Relaxed structures from a DFT study of these cases:
- an O vacancy with added NH near the interface of amorphous HfO2 on amorphous In2O3
- an O vacancy near the interface of amorphous HfO2 on amorphous In2O3

They can include metastable forms and reference structures, such as a clean host or a free molecule. Learned potentials proposed many of the starting structures, and made any amorphous part.

A periodic cell (HHf40In52NO157, charge +3, net moment 1 μB), relaxed in r2SCAN:
251
Lattice="11 0 0 0 11 0 0 0 26.2338" pbc="T T T"
Hf 7.715 8.137 0.203
Hf 5.746 5.391 0.319
O 9.541 7.159 0.251
O 5.807 9.423 0.293
O 10.976 4.601 0.461
In 1.867 5.66 0.466
O 4.008 6.337 0.474
In 9.792 0.235 0.624
O 1.028 0.848 0.561
O 7.698 0.913 0.731
O 2.706 3.667 0.985
O 2.74 9.7 1.076
In 4.168 8.23 1.253
In 5.701 0.312 1.392
In 0.747 2.895 1.385
O 3.762 1.267 1.589
O 6.657 7.046 1.593
O 8.678 9.374 1.631
In 10.795 8.29 1.82
O 9.882 1.999 1.898
In 7.891 2.854 2.032
O 1.628 7.221 1.996
O 5.621 4.536 2.112
In 2.102 0.149 2.432
O 6.091 1.974 2.653
In 4.197 3.046 2.687
O 1.027 4.756 2.945
O 0.235 10.107 3.041
O 8.206 4.661 3.2
O 1.336 1.94 3.289
O 4.342 7.437 3.293
In 7.512 9.208 3.288
O 5.642 10.173 3.264
In 6.33 6.012 3.426
In 10.151 5.311 3.571
In 2.405 6.385 3.724
O 10.073 7.414 3.673
In 10.276 1.439 3.923
O 8.247 1.947 4.084
O 3.513 4.499 4.166
O 7.126 7.611 4.466
O 2.719 10.505 4.46
In 6.36 0.928 4.567
O 4.352 1.99 4.647
In 1.586 3.578 4.652
In 4.293 9.01 4.749
O 10.414 3.434 4.838
In 0.836 9.512 4.988
O 7.933 10.38 4.952
O 2.302 7.973 5.206
In 8.188 3.701 5.288
O 6.332 5.048 5.355
In 8.951 7.538 5.513
O 1.324 5.538 5.641
O 10.744 0.395 5.651
In 4.772 3.694 5.821
O 9.227 5.522 5.776
In 3.247 0.818 6.07
O 5.161 10.683 6.137
O 6.697 2.456 6.191
O 1.889 2.5 6.402
O 10.415 8.8 6.456
O 4.645 7.902 6.592
In 9.048 10.481 6.65
In 10.801 4.854 6.975
In 6.035 6.342 7.049
In 2.627 6.698 6.954
O 7.668 7.863 7.149
O 4.157 5.174 7.27
In 0.381 1.492 7.425
O 4.222 2.267 7.486
O 1.939 10.769 7.521
O 9.839 3.016 7.565
In 6.073 1.386 7.843
In 5.81 9.318 7.758
O 7.453 10.761 8.063
O 1.478 4.843 8.269
O 10.179 0.044 8.399
O 7.191 5.135 8.45
In 2.997 3.555 8.538
O 1.518 7.533 8.505
In 0.409 9.259 8.549
O 9.914 5.679 8.826
In 8.289 7.091 9.035
O 4.807 10.874 8.982
O 6.051 7.683 9.083
In 8.834 3.683 9.225
O 1.536 2.003 9.278
In 2.791 0.226 9.454
O 6.55 2.409 9.602
O 9.541 8.775 9.619
In 0.869 5.943 9.89
In 8.581 10.717 9.945
In 5.932 4.54 10.005
O 3.984 4.183 10.227
O 1.337 10.064 10.394
O 9.21 1.732 10.525
In 5.58 0.872 10.813
In 0.266 1.933 10.891
O 10.52 4.009 10.876
O 6.624 9.98 10.927
O 7.81 4.319 10.993
In 5.49 8.12 11.033
H 8.141 5.26 11.141
O 8.274 6.891 11.146
O 3.505 7.537 11.124
O 3.581 1.088 11.262
O 0.488 7.239 11.462
O 1.79 5.008 11.631
O 5.778 6.01 11.636
In 9.764 8.302 11.77
In 1.991 8.713 11.888
In 3.737 5.523 12.014
O 9.047 10.278 12.024
N 10.058 4.042 12.174
O 6.749 1.23 12.44
In 8.201 2.696 12.367
O 0.978 1.697 12.802
In 3.076 2.266 12.932
In 0.279 5.615 13.024
In 7.401 6.662 13.025
O 4.452 3.746 13.129
O 6.075 8.428 13.149
In 7.149 10.288 13.167
O 0.348 9.191 13.304
O 9.489 7.075 13.54
O 3.305 9.123 13.49
In 10.218 10.883 13.676
O 9.358 1.768 13.922
O 7.165 3.479 14.099
O 1.468 4.056 14.248
O 4.027 6.136 14.184
O 3.624 1.049 14.541
Hf 0.202 2.635 14.733
O 8.83 9.496 14.662
In 2.247 10.437 14.729
Hf 5.389 4.317 14.847
O 6.739 5.969 14.777
O 0.785 6.527 14.815
Hf 4.525 8.137 14.817
O 6.898 0.395 15.085
O 0.528 0.562 15.201
Hf 10.459 8.066 15.228
O 9.716 3.752 15.535
Hf 2.445 5.548 15.549
Hf 7.933 2.279 15.559
O 1.24 8.905 15.735
O 6.255 8.482 15.797
O 3.561 3.873 15.906
O 3.877 9.802 16.049
Hf 4.893 0.677 16.172
O 5.899 2.649 16.229
O 9.199 6.627 16.315
O 3.37 7.246 16.334
O 9.155 0.907 16.504
Hf 8.06 10.161 16.513
O 0.873 2.479 16.643
Hf 7.116 6.882 16.615
O 5.645 5.382 16.817
O 10.052 9.474 16.925
Hf 9.418 4.79 17.245
O 8.056 3.299 17.381
O 1.744 5.1 17.361
Hf 2.262 8.565 17.423
O 6.231 10.781 17.448
Hf 0.073 0.759 17.454
O 3.619 1.206 17.585
Hf 2.576 3.16 17.682
O 7.851 8.451 17.777
O 1.493 10.425 17.949
Hf 6.26 4.001 18.046
O 0.628 7.521 18.073
O 7.684 5.625 18.287
O 4.411 3.43 18.563
O 10.608 4.491 18.753
Hf 9.926 8.664 18.838
O 8.454 10.483 18.786
O 10.06 1.613 19.033
O 1.49 1.72 18.958
Hf 6.556 9.742 19.128
O 3.231 9.122 19.168
O 5.851 7.878 19.312
Hf 2.928 0.206 19.393
Hf 1.188 5.87 19.357
O 3.108 6.378 19.487
O 2.135 3.948 19.631
O 9.027 7.261 19.91
O 4.976 10.804 19.902
Hf 0.223 2.975 20.134
O 6.122 4.499 20.098
Hf 7.138 6.441 20.238
O 10.472 9.966 20.248
Hf 8.928 0.646 20.439
Hf 4.098 3.687 20.539
Hf 4.02 7.724 20.473
O 7.195 1.845 20.594
O 0.472 7.484 20.584
O 3.647 1.737 20.809
O 7.192 10.27 21.054
O 0.277 4.947 21.159
O 1.916 10.785 21.193
O 8.439 5.16 21.273
O 9.574 2.522 21.351
O 5.463 6.715 21.463
Hf 5.632 0.815 21.561
Hf 0.839 9.135 21.715
Hf 7.45 3.531 21.842
Hf 9.898 6.559 21.829
O 1.079 2.502 21.983
O 3.194 4.761 21.962
O 7.793 7.605 22.009
O 2.769 8.118 21.994
O 5.369 2.877 22.163
O 9.315 0.16 22.388
O 10.008 8.552 22.619
O 4.249 10.938 22.722
Hf 2.466 1.096 22.809
Hf 8.057 9.581 22.884
Hf 1.318 4.465 23
O 0.697 6.503 23.139
O 6.438 4.84 23.162
Hf 10.223 1.821 23.3
Hf 6.423 6.862 23.358
O 6.777 0.379 23.514
O 8.206 2.845 23.542
Hf 4.43 4.428 23.611
O 6.156 8.89 23.622
O 0.804 0.626 23.822
O 2.984 2.852 23.796
O 1.156 9.07 23.796
O 9.287 6.287 23.888
O 4.51 6.48 23.887
O 10.773 3.686 24.022
Hf 2.602 7.34 23.955
O 2.49 5.244 24.505
Hf 5.008 10.322 24.528
Hf 10.475 7.893 24.664
O 3.13 0.46 24.844
O 8.588 9.028 24.787
O 3.512 8.922 24.925
O 9.337 1.173 25.035
Hf 7.401 1.8 25.091
In 9.414 4.779 25.343
O 6.905 6.584 25.349
O 5.016 3.85 25.47
Hf 1.75 10.141 25.517
O 5.472 1.107 25.597
O 1.276 7.371 25.579
In 3.552 2.254 25.862
O 7.766 3.712 26.226
O 10.869 9.51 26.217

A periodic cell (HHf40In52NO157, charge +2), relaxed in r2SCAN:
251
Lattice="11 0 0 0 11 0 0 0 26.2338" pbc="T T T"
O 7.787 3.701 0.007
O 9.543 7.153 0.242
Hf 7.719 8.132 0.197
Hf 5.729 5.408 0.344
O 5.824 9.432 0.291
O 10.975 4.609 0.488
In 1.858 5.674 0.473
O 3.999 6.361 0.481
In 9.806 0.24 0.637
O 1.045 0.861 0.567
O 7.71 0.921 0.749
O 2.707 3.683 0.992
O 2.744 9.72 1.087
In 4.18 8.259 1.25
In 5.713 0.333 1.393
In 0.758 2.908 1.408
O 3.773 1.28 1.586
O 6.681 7.052 1.623
O 8.678 9.376 1.622
In 10.768 8.308 1.836
O 9.901 1.998 1.901
O 1.596 7.251 1.979
In 7.913 2.848 2.069
O 5.594 4.559 2.138
In 2.111 0.169 2.443
O 6.091 1.992 2.669
In 4.18 3.051 2.71
O 1.057 4.811 2.982
O 0.208 10.165 3.05
O 8.206 4.651 3.228
O 5.64 10.177 3.241
O 1.375 1.973 3.299
O 4.321 7.481 3.277
In 7.497 9.169 3.269
In 6.405 5.964 3.465
In 10.149 5.335 3.585
In 2.426 6.4 3.677
O 9.99 7.439 3.659
In 10.307 1.425 3.927
O 8.269 1.919 4.095
O 3.51 4.516 4.193
O 7.074 7.619 4.498
O 2.688 10.534 4.484
In 6.35 0.917 4.559
O 4.307 1.986 4.648
O 10.429 3.453 4.728
In 1.581 3.594 4.708
In 4.285 9.05 4.729
O 7.916 10.348 4.928
In 0.803 9.56 5.002
O 2.255 7.992 5.134
In 8.29 3.624 5.394
O 6.354 5.048 5.43
In 8.893 7.554 5.553
O 10.751 0.452 5.707
O 1.33 5.516 5.74
In 4.797 3.688 5.812
O 9.258 5.549 5.765
In 3.186 0.835 6.123
O 5.119 10.669 6.124
O 6.691 2.417 6.165
O 10.383 8.812 6.435
O 1.8 2.501 6.493
O 4.596 7.904 6.564
In 9.037 10.523 6.615
In 2.675 6.772 6.85
In 10.771 4.909 7.032
In 5.958 6.329 7.127
O 7.629 7.783 7.221
O 9.605 3.102 7.32
O 4.059 5.168 7.265
O 4.238 2.3 7.435
In 0.285 1.571 7.641
O 1.889 10.785 7.589
In 6.048 1.333 7.798
In 5.744 9.302 7.812
O 7.426 10.698 8.016
O 1.444 7.449 8.365
O 10.123 10.978 8.394
In 2.97 3.555 8.484
O 1.22 4.575 8.483
O 7.051 5.121 8.542
In 0.416 9.252 8.528
O 4.756 10.907 8.924
O 9.813 5.628 8.982
In 8.605 3.752 9.086
In 8.186 7.061 9.14
O 5.878 7.625 9.075
O 1.64 2.017 9.408
O 6.656 2.328 9.542
In 2.741 0.2 9.56
O 9.616 8.641 9.647
In 0.848 6.06 9.83
O 9.935 2.298 9.864
In 8.579 10.52 9.925
O 3.956 4.035 10.236
In 5.93 4.36 10.182
O 1.435 9.811 10.352
In 5.67 0.751 10.755
O 9.304 1.373 10.809
O 6.658 9.903 10.781
In 0.674 2.852 11.118
O 7.807 4.242 11.13
In 5.612 7.941 11.143
O 7.86 7.263 11.215
O 3.487 7.368 11.21
O 3.701 0.871 11.33
O 1.645 4.784 11.461
O 0.445 7.123 11.524
H 9.693 4.383 11.568
O 5.696 5.83 11.713
In 9.659 8.188 11.855
In 1.973 8.586 11.948
In 3.634 5.384 11.998
O 8.96 10.17 12.073
N 10.145 3.834 12.304
In 8.257 2.592 12.372
O 6.722 1.178 12.461
In 7.608 5.819 12.773
O 1.159 1.718 12.855
In 3.26 2.052 12.952
O 4.433 3.685 13.131
In 0.197 5.505 13.077
O 5.803 8.633 13.157
In 7.109 10.233 13.209
O 0.212 9.038 13.322
O 9.438 6.782 13.463
O 3.144 9.057 13.585
In 10.222 10.839 13.596
O 9.35 1.684 13.975
O 7.224 3.582 14.089
O 3.958 6.086 14.158
O 1.452 4.107 14.277
O 3.712 0.968 14.618
O 6.644 6.084 14.6
Hf 0.23 2.61 14.671
O 8.828 9.419 14.689
Hf 5.371 4.359 14.827
O 0.798 6.549 14.781
Hf 4.551 8.098 14.754
In 2.261 10.438 14.836
O 6.926 0.396 15.12
O 0.502 0.513 15.158
Hf 10.481 8.059 15.205
Hf 7.963 2.276 15.561
O 9.74 3.699 15.572
Hf 2.421 5.55 15.555
O 6.246 8.503 15.811
O 1.228 8.879 15.769
O 3.57 3.884 15.916
O 3.889 9.765 16.109
Hf 4.951 0.643 16.223
O 5.919 2.657 16.206
O 9.232 6.59 16.269
O 3.379 7.207 16.351
Hf 7.158 6.883 16.474
Hf 8.089 10.14 16.52
O 9.15 0.904 16.55
O 0.933 2.418 16.585
O 5.7 5.392 16.73
O 10.083 9.484 16.945
Hf 9.433 4.775 17.247
Hf 0.085 0.743 17.44
O 8.066 3.287 17.399
O 1.716 5.07 17.374
Hf 2.314 8.549 17.42
O 6.28 10.769 17.49
O 3.675 1.21 17.628
Hf 2.586 3.149 17.671
O 7.869 8.415 17.756
O 1.545 10.435 17.914
Hf 6.271 4.018 18.004
O 0.66 7.512 18.097
O 7.681 5.642 18.237
O 4.417 3.482 18.545
O 10.605 4.471 18.775
Hf 9.952 8.65 18.837
O 8.487 10.432 18.82
O 1.498 1.71 18.948
O 10.081 1.589 19.042
Hf 6.586 9.712 19.145
O 3.214 9.097 19.209
O 5.855 7.871 19.346
Hf 2.943 0.194 19.389
Hf 1.201 5.855 19.36
O 3.131 6.338 19.514
O 2.143 3.928 19.639
O 9.057 7.231 19.904
O 4.991 10.777 19.907
Hf 0.24 2.959 20.136
O 6.159 4.483 20.073
Hf 7.162 6.423 20.202
O 10.512 9.949 20.251
Hf 8.947 0.633 20.447
Hf 4.112 3.696 20.526
Hf 4.037 7.694 20.492
O 7.217 1.831 20.603
O 0.496 7.465 20.606
O 3.674 1.739 20.791
O 7.203 10.27 21.068
O 0.289 4.937 21.171
O 1.935 10.789 21.209
O 8.443 5.159 21.284
O 9.589 2.516 21.358
Hf 5.64 0.811 21.549
O 5.489 6.663 21.465
Hf 0.861 9.127 21.716
Hf 7.464 3.522 21.843
Hf 9.911 6.555 21.831
O 1.091 2.496 21.997
O 3.205 4.748 21.97
O 7.805 7.615 21.996
O 2.793 8.107 22.014
O 5.384 2.882 22.153
O 9.339 0.151 22.394
O 10.025 8.547 22.623
O 4.266 10.945 22.728
Hf 2.478 1.093 22.819
Hf 8.067 9.577 22.888
Hf 1.329 4.465 23.008
O 6.461 4.82 23.19
O 0.699 6.496 23.157
Hf 10.236 1.821 23.308
Hf 6.454 6.844 23.347
O 6.794 0.367 23.527
O 8.223 2.831 23.543
Hf 4.448 4.426 23.614
O 6.166 8.874 23.628
O 0.822 0.632 23.845
O 3.002 2.849 23.806
O 1.173 9.074 23.8
O 9.278 6.288 23.889
O 4.531 6.477 23.885
O 10.784 3.686 24.038
Hf 2.624 7.341 23.969
O 2.504 5.246 24.512
Hf 5.03 10.325 24.528
Hf 10.486 7.892 24.663
O 8.601 9.026 24.79
O 3.15 0.459 24.851
O 3.527 8.922 24.943
O 9.35 1.167 25.044
Hf 7.42 1.805 25.105
In 9.419 4.787 25.357
O 6.894 6.582 25.361
O 5.017 3.865 25.488
Hf 1.759 10.149 25.523
O 5.488 1.118 25.598
O 1.284 7.374 25.576
In 3.558 2.262 25.869
O 10.878 9.514 26.224

A periodic cell (HHf40In52NO157, charge +2), relaxed in r2SCAN:
251
Lattice="11 0 0 0 11 0 0 0 26.2338" pbc="T T T"
Hf 7.721 8.13 0.207
Hf 5.691 5.423 0.328
O 9.539 7.149 0.25
O 5.82 9.438 0.279
O 10.983 4.592 0.429
In 1.849 5.671 0.5
O 3.971 6.378 0.479
In 9.814 0.235 0.633
O 1.046 0.846 0.561
O 7.713 0.9 0.741
O 2.716 3.675 0.985
O 2.764 9.697 1.087
In 4.222 8.251 1.306
In 5.714 0.324 1.395
In 0.756 2.91 1.398
O 3.776 1.275 1.591
O 6.609 7.086 1.603
O 8.683 9.366 1.631
In 10.78 8.308 1.845
O 9.894 1.999 1.894
In 7.906 2.858 2.038
O 1.6 7.237 2.011
O 5.605 4.567 2.118
In 2.117 0.159 2.436
O 6.096 1.991 2.65
In 4.198 3.057 2.699
O 1.017 4.76 2.912
O 0.23 10.148 3.039
O 8.207 4.669 3.176
O 1.361 1.958 3.285
O 4.335 7.452 3.319
In 7.522 9.207 3.298
O 5.646 10.172 3.254
In 6.373 6.002 3.453
In 10.149 5.338 3.583
In 2.394 6.409 3.732
O 10.065 7.449 3.691
In 10.292 1.448 3.92
O 8.251 1.956 4.083
O 3.516 4.509 4.17
O 7.16 7.609 4.468
O 2.719 10.543 4.473
In 6.359 0.937 4.576
O 4.369 2.002 4.66
In 1.581 3.603 4.655
O 10.421 3.439 4.799
In 4.291 9.033 4.774
O 7.93 10.402 4.942
In 0.831 9.558 4.994
O 2.297 8.022 5.197
In 8.217 3.682 5.321
O 6.368 5.048 5.408
O 1.315 5.587 5.573
In 8.959 7.551 5.574
O 10.757 0.447 5.665
O 9.23 5.524 5.692
In 4.786 3.706 5.833
In 3.233 0.85 6.1
O 6.72 2.439 6.225
O 5.147 10.701 6.157
O 1.886 2.533 6.41
O 10.409 8.865 6.454
O 4.665 7.9 6.572
In 9.043 10.549 6.639
In 2.67 6.718 6.916
In 10.782 4.937 6.964
In 6.042 6.318 7.15
O 7.635 7.849 7.172
O 4.189 5.184 7.269
In 0.378 1.571 7.487
O 4.227 2.31 7.502
O 9.794 3.08 7.503
O 1.9 10.884 7.566
In 6.028 1.344 7.841
In 5.78 9.29 7.818
O 7.435 10.755 8.046
O 1.546 4.921 8.152
O 10.147 0.108 8.388
O 10.153 6.334 8.418
O 1.758 7.696 8.488
In 0.396 9.253 8.529
In 3.018 3.61 8.586
O 7.374 5.054 8.614
O 4.722 10.891 8.955
In 8.333 7.119 9.051
O 5.978 7.565 9.051
In 8.701 3.333 9.236
O 1.493 2.152 9.397
In 2.677 0.315 9.523
O 6.714 2.308 9.638
O 9.573 8.843 9.642
In 0.876 6.114 9.689
In 8.632 10.749 9.945
O 4.149 4.101 10.213
In 6.129 4.443 10.186
O 10.365 4.339 10.277
O 1.359 9.97 10.362
O 9.337 1.774 10.682
In 5.553 0.665 10.796
O 6.71 9.922 10.757
H 9.682 4.594 10.932
In 5.728 7.973 11.1
In 0.387 2.589 11.157
O 7.959 7.25 11.151
O 3.645 7.488 11.22
O 3.598 1.061 11.275
O 0.461 7.307 11.34
O 7.997 4.242 11.399
O 1.794 5.035 11.36
O 5.801 5.855 11.715
In 9.673 8.303 11.774
In 2.061 8.672 11.812
In 3.735 5.444 11.932
O 8.979 10.291 12.054
In 8.032 2.427 12.375
O 6.536 1.061 12.532
O 1.021 1.219 12.785
In 0.337 5.751 12.818
In 7.677 5.892 12.786
In 3.09 2.123 12.99
N 0.178 3.691 13.047
O 4.414 3.694 13.116
O 5.859 8.599 13.154
O 0.211 8.993 13.315
In 7.174 10.184 13.273
O 9.53 6.812 13.38
In 10.401 10.893 13.419
O 3.142 9.101 13.534
O 9.265 1.66 13.914
O 1.523 3.651 13.851
O 7.162 3.453 14.11
O 3.999 6.123 14.162
O 3.635 0.995 14.617
O 6.741 5.987 14.609
Hf 0.057 2.479 14.74
O 0.826 6.372 14.741
Hf 4.539 8.132 14.701
O 8.806 9.364 14.67
Hf 5.364 4.319 14.792
In 2.21 10.429 14.805
O 6.908 0.376 15.14
Hf 10.469 8.03 15.149
O 0.421 0.438 15.24
Hf 7.892 2.24 15.612
O 9.664 3.636 15.637
Hf 2.489 5.637 15.605
O 1.239 8.783 15.722
O 3.468 3.872 15.827
O 6.217 8.467 15.787
O 3.858 9.765 16.073
Hf 4.903 0.626 16.209
O 5.853 2.646 16.222
O 9.228 6.557 16.249
O 3.417 7.218 16.383
O 9.145 0.89 16.543
Hf 7.138 6.861 16.46
Hf 8.094 10.112 16.502
O 0.894 2.423 16.626
O 5.648 5.386 16.699
O 10.076 9.428 16.914
Hf 9.377 4.758 17.277
O 8.001 3.259 17.448
O 1.741 5.087 17.381
Hf 2.294 8.558 17.427
Hf 0.069 0.726 17.468
O 6.255 10.744 17.469
O 3.651 1.202 17.626
Hf 2.545 3.137 17.664
O 7.85 8.398 17.738
O 1.547 10.424 17.885
Hf 6.215 4.028 17.999
O 0.668 7.511 18.114
O 7.638 5.641 18.224
O 4.371 3.487 18.529
O 10.597 4.474 18.764
Hf 9.933 8.63 18.821
O 8.485 10.416 18.798
O 10.053 1.595 19.041
O 1.48 1.684 18.964
Hf 6.575 9.701 19.127
O 3.201 9.084 19.212
O 5.841 7.863 19.346
Hf 2.937 0.184 19.399
Hf 1.194 5.849 19.374
O 3.128 6.314 19.538
O 2.116 3.912 19.633
O 9.044 7.212 19.889
O 4.982 10.764 19.902
Hf 0.221 2.951 20.142
O 6.122 4.483 20.065
Hf 7.141 6.417 20.209
O 10.514 9.933 20.222
Hf 8.928 0.621 20.438
Hf 4.09 3.688 20.52
Hf 4.029 7.685 20.503
O 7.204 1.819 20.597
O 0.486 7.445 20.62
O 3.666 1.726 20.78
O 7.2 10.256 21.051
O 0.274 4.923 21.172
O 1.929 10.771 21.208
O 8.428 5.142 21.269
O 9.574 2.501 21.356
Hf 5.632 0.797 21.547
O 5.48 6.663 21.475
Hf 0.85 9.114 21.718
Hf 7.452 3.506 21.841
Hf 9.896 6.541 21.832
O 1.083 2.48 21.989
O 3.192 4.736 21.965
O 7.799 7.598 21.988
O 2.778 8.089 22.019
O 5.371 2.87 22.144
O 9.334 0.131 22.376
O 10.014 8.534 22.619
O 4.256 10.936 22.724
Hf 2.47 1.08 22.821
Hf 8.056 9.565 22.882
Hf 1.319 4.452 23.013
O 6.455 4.807 23.181
O 0.676 6.476 23.173
Hf 10.228 1.798 23.3
Hf 6.461 6.829 23.359
O 6.787 0.35 23.511
O 8.211 2.809 23.532
Hf 4.439 4.413 23.609
O 6.158 8.86 23.617
O 0.814 0.611 23.833
O 2.99 2.838 23.803
O 1.16 9.053 23.802
O 9.25 6.279 23.881
O 4.537 6.46 23.902
O 10.765 3.666 24.015
Hf 2.619 7.325 23.979
O 2.5 5.234 24.506
Hf 5.024 10.311 24.528
Hf 10.48 7.878 24.667
O 8.589 9.011 24.785
O 3.143 0.447 24.852
O 3.523 8.916 24.919
O 9.347 1.141 25.031
Hf 7.418 1.785 25.101
In 9.408 4.766 25.334
O 6.904 6.569 25.368
O 5.008 3.861 25.482
Hf 1.766 10.123 25.53
O 5.485 1.11 25.59
O 1.282 7.369 25.587
In 3.555 2.25 25.869
O 7.794 3.667 26.212
O 10.876 9.502 26.221

A periodic cell (HHf40In52NO157), relaxed in r2SCAN:
251
Lattice="11 0 0 0 11 0 0 0 26.2338" pbc="T T T"
Hf 7.709 8.149 0.189
Hf 5.581 5.487 0.301
O 9.517 7.167 0.254
O 5.823 9.48 0.252
O 10.959 4.596 0.41
In 1.799 5.701 0.535
O 3.889 6.454 0.5
In 9.819 0.242 0.621
O 1.048 0.851 0.554
O 7.711 0.891 0.735
O 2.696 3.693 0.978
O 2.776 9.692 1.097
In 5.704 0.357 1.376
In 0.741 2.923 1.398
In 4.289 8.297 1.377
O 3.759 1.29 1.578
O 6.501 7.186 1.613
O 8.655 9.364 1.638
O 9.884 2.001 1.877
In 10.724 8.328 1.86
In 7.9 2.87 2.022
O 1.519 7.253 2.047
O 5.554 4.617 2.084
In 2.103 0.166 2.43
O 6.071 2.03 2.628
In 4.164 3.083 2.686
O 0.99 4.772 2.892
O 0.193 10.179 3.034
O 8.187 4.698 3.112
O 5.602 10.178 3.219
O 1.349 1.967 3.276
In 7.477 9.203 3.3
In 6.396 5.987 3.439
O 4.274 7.483 3.366
In 10.119 5.351 3.577
O 10.005 7.463 3.697
In 2.35 6.437 3.756
In 10.266 1.442 3.904
O 8.222 1.974 4.062
O 3.473 4.524 4.161
O 7.13 7.605 4.473
O 2.672 10.56 4.478
In 6.316 0.957 4.556
O 4.321 2.013 4.636
O 10.386 3.442 4.734
In 1.538 3.618 4.652
In 4.237 9.054 4.818
O 7.877 10.427 4.925
In 0.781 9.583 5
O 2.241 8.044 5.232
In 8.226 3.645 5.381
O 6.353 5.042 5.389
O 1.261 5.597 5.568
In 8.925 7.546 5.605
O 10.707 0.461 5.662
O 9.2 5.518 5.663
In 4.758 3.724 5.813
In 3.169 0.876 6.11
O 6.671 2.424 6.198
O 5.087 10.718 6.157
O 1.802 2.551 6.412
O 10.363 8.88 6.434
O 4.617 7.929 6.607
In 8.983 10.541 6.641
In 2.615 6.728 6.945
In 10.725 4.972 6.993
In 6.003 6.344 7.137
O 4.141 5.207 7.232
O 7.581 7.889 7.176
O 9.671 3.11 7.419
In 0.312 1.583 7.517
O 4.169 2.343 7.455
O 1.874 10.913 7.603
In 5.951 1.333 7.815
In 5.713 9.32 7.88
O 7.388 10.763 8.051
O 1.5 4.96 8.156
O 10.136 6.484 8.326
O 10.114 0.084 8.358
O 7.28 5.135 8.529
O 1.731 7.706 8.529
In 2.951 3.607 8.567
In 0.369 9.264 8.555
O 4.686 10.941 8.996
In 8.29 7.152 9.058
O 5.922 7.616 9.093
In 8.558 3.334 9.198
O 1.443 2.176 9.385
O 6.569 2.391 9.527
In 2.644 0.343 9.603
In 0.8 6.116 9.714
O 9.556 8.859 9.666
O 10.259 4.428 10.022
In 8.609 10.787 9.973
In 6.031 4.543 10.145
O 4.053 4.21 10.169
O 1.351 9.95 10.402
O 9.283 1.788 10.518
In 5.579 0.834 10.84
H 9.717 4.67 10.798
O 6.652 10.002 10.818
In 0.344 2.815 11.132
O 7.928 7.278 11.146
O 7.825 4.286 11.222
O 3.541 7.437 11.232
In 5.659 8.009 11.152
O 3.602 1.169 11.305
O 1.655 4.784 11.413
O 0.429 7.16 11.441
O 5.722 5.915 11.731
In 9.67 8.284 11.797
In 1.975 8.612 11.88
In 3.638 5.422 11.955
O 9.032 10.298 12.035
O 6.768 1.229 12.446
In 8.327 2.629 12.418
In 7.66 5.866 12.74
O 1.006 1.471 12.8
N 10.23 3.652 12.788
In 0.188 5.492 12.943
In 3.038 2.237 13.046
O 4.45 3.712 13.102
O 5.838 8.685 13.171
In 7.18 10.29 13.19
O 0.222 9.034 13.28
O 9.461 6.857 13.419
O 3.136 9.097 13.542
In 10.397 10.92 13.466
O 9.242 1.544 14.047
O 3.964 6.109 14.138
O 7.193 3.501 14.169
O 1.654 3.921 14.186
Hf 0.128 2.669 14.546
O 3.675 1.014 14.593
O 6.688 6.04 14.568
O 8.795 9.395 14.628
O 0.772 6.426 14.729
Hf 4.531 8.115 14.705
Hf 5.398 4.328 14.793
In 2.236 10.46 14.8
O 6.879 0.36 15.128
Hf 10.437 8.019 15.115
O 0.49 0.552 15.197
Hf 2.436 5.518 15.501
Hf 7.942 2.214 15.605
O 9.688 3.635 15.643
O 1.199 8.841 15.696
O 6.21 8.457 15.81
O 3.601 3.875 15.928
O 3.855 9.764 16.075
Hf 4.928 0.637 16.189
O 9.209 6.536 16.245
O 5.899 2.611 16.258
O 3.352 7.197 16.317
Hf 7.141 6.843 16.444
Hf 8.073 10.073 16.466
O 9.123 0.825 16.608
O 0.9 2.497 16.604
O 5.699 5.367 16.703
O 10.016 9.314 16.866
Hf 9.399 4.743 17.268
Hf 0.098 0.814 17.384
O 1.749 5.088 17.36
Hf 2.276 8.549 17.354
O 8.043 3.243 17.468
O 6.253 10.732 17.473
O 3.651 1.182 17.617
Hf 2.571 3.15 17.635
O 7.815 8.375 17.762
O 1.495 10.431 17.869
Hf 6.243 3.993 17.993
O 0.67 7.503 18.116
O 7.65 5.625 18.239
O 4.404 3.447 18.552
O 10.611 4.475 18.778
Hf 9.921 8.628 18.796
O 8.491 10.377 18.812
O 10.07 1.587 19.036
O 1.492 1.691 18.952
Hf 6.575 9.681 19.11
O 3.16 9.055 19.186
Hf 1.212 5.845 19.346
Hf 2.915 0.168 19.353
O 5.829 7.847 19.362
O 2.127 3.91 19.628
O 3.156 6.271 19.572
O 9.067 7.193 19.888
O 4.958 10.729 19.894
Hf 0.233 2.947 20.122
O 6.138 4.473 20.078
Hf 7.147 6.407 20.192
O 10.506 9.908 20.237
Hf 8.945 0.604 20.413
Hf 4.088 3.683 20.513
Hf 4.026 7.686 20.494
O 7.206 1.802 20.582
O 0.515 7.425 20.637
O 3.667 1.714 20.773
O 7.181 10.248 21.048
O 0.283 4.919 21.18
O 1.932 10.759 21.203
O 9.578 2.498 21.342
O 8.427 5.142 21.283
Hf 5.617 0.784 21.511
O 5.481 6.655 21.495
Hf 0.85 9.105 21.709
Hf 7.451 3.493 21.818
Hf 9.906 6.535 21.818
O 1.086 2.473 21.985
O 3.191 4.729 21.978
O 7.8 7.604 21.974
O 2.792 8.071 22.037
O 5.372 2.859 22.139
O 9.328 0.126 22.363
O 10.015 8.527 22.622
O 4.262 10.933 22.718
Hf 2.471 1.068 22.804
Hf 8.048 9.561 22.865
Hf 1.318 4.449 23.009
O 6.463 4.784 23.194
O 0.652 6.465 23.2
Hf 10.232 1.788 23.276
Hf 6.488 6.806 23.353
O 6.791 0.325 23.516
O 8.211 2.788 23.511
Hf 4.444 4.4 23.601
O 6.162 8.836 23.631
O 0.815 0.6 23.816
O 2.992 2.826 23.803
O 1.159 9.042 23.802
O 9.213 6.283 23.879
O 10.76 3.654 24.005
O 4.564 6.437 23.957
Hf 2.628 7.315 23.992
O 2.494 5.233 24.505
Hf 5.03 10.31 24.521
Hf 10.473 7.874 24.662
O 8.586 9.019 24.781
O 3.139 0.435 24.851
O 3.526 8.917 24.906
O 9.355 1.124 25.014
Hf 7.427 1.768 25.084
In 9.389 4.744 25.301
O 6.898 6.561 25.395
O 4.974 3.883 25.497
Hf 1.776 10.1 25.532
O 5.477 1.135 25.571
O 1.276 7.383 25.592
In 3.531 2.252 25.86
O 7.819 3.616 26.181
O 10.873 9.507 26.223
